Relaxed crystal structures

Pt2ZnAl (P4/mmm), relaxed in r2SCAN:
{"group": "P4/mmm", "cell": {"a": 2.835, "c": 7.094}, "sites": [["Pt", "2g", 0, 0, 0.2625], ["Zn", "1c", 0.5, 0.5, 0], ["Al", "1d", 0.5, 0.5, 0.5]]}

Pt2ZnAl (I4/mmm), no spin, relaxed in r2SCAN:
{"group": "I4/mmm", "cell": {"a": 4.005, "c": 7.078}, "sites": [["Pt", "4d", 0, 0.5, 0.25], ["Zn", "2b", 0, 0, 0.5], ["Al", "2a", 0, 0, 0]]}

Sr2Pt2Al (C2/c), relaxed in r2SCAN:
{"group": "C2/c", "cell": {"a": 10.091, "b": 6.059, "c": 7.913, "beta": 101.31}, "sites": [["Sr", "8f", 0.1496, 0.128, 0.1473], ["Pt", "8f", 0.1274, 0.369, 0.5041], ["Al", "4e", 0, 0.5989, 0.25]]}

BaPt2Al (Pmmn), relaxed in r2SCAN:
{"group": "Pmmn", "origin": 2, "cell": {"a": 4.321, "b": 6.99, "c": 6.289}, "sites": [["Ba", "2a", 0.25, 0.25, 0.1319], ["Pt", "4e", 0.25, 0.0555, 0.6272], ["Al", "2b", 0.25, 0.75, 0.3984]]}

BaPt2Al (Pnma), relaxed in r2SCAN:
{"group": "Pnma", "cell": {"a": 7.657, "b": 6.947, "c": 6.549}, "sites": [["Ba", "4c", 0.0164, 0.25, 0.1439], ["Pt", "8d", 0.1604, 0.0574, 0.5912], ["Al", "4c", 0.3685, 0.25, 0.8536]]}
